Relaxed crystal structures

CaB3N (P4/mbm), relaxed in r2SCAN:
{"group": "P4/mbm", "cell": {"a": 7.14, "c": 4.034}, "sites": [["Ca", "4h", 0.1646, 0.6646, 0.5], ["B", "4e", 0, 0, 0.3003], ["B", "8i", 0.0724, 0.1602, 0], ["N", "4g", 0.3497, 0.8497, 0]]}

CaB3N (P21/c), relaxed in r2SCAN:
{"group": "P2_1/c", "cell": {"a": 4.141, "b": 6.593, "c": 7.51, "beta": 98.1}, "sites": [["Ca", "4e", 0.3743, 0.596, 0.1638], ["B", "4e", 0.3009, 0.0181, 1.0033], ["B", "4e", 0.9879, 0.174, 0.07], ["B", "4e", 0.9591, 0.0762, 0.8479], ["N", "4e", 0.8796, 0.3621, 0.1562]]}
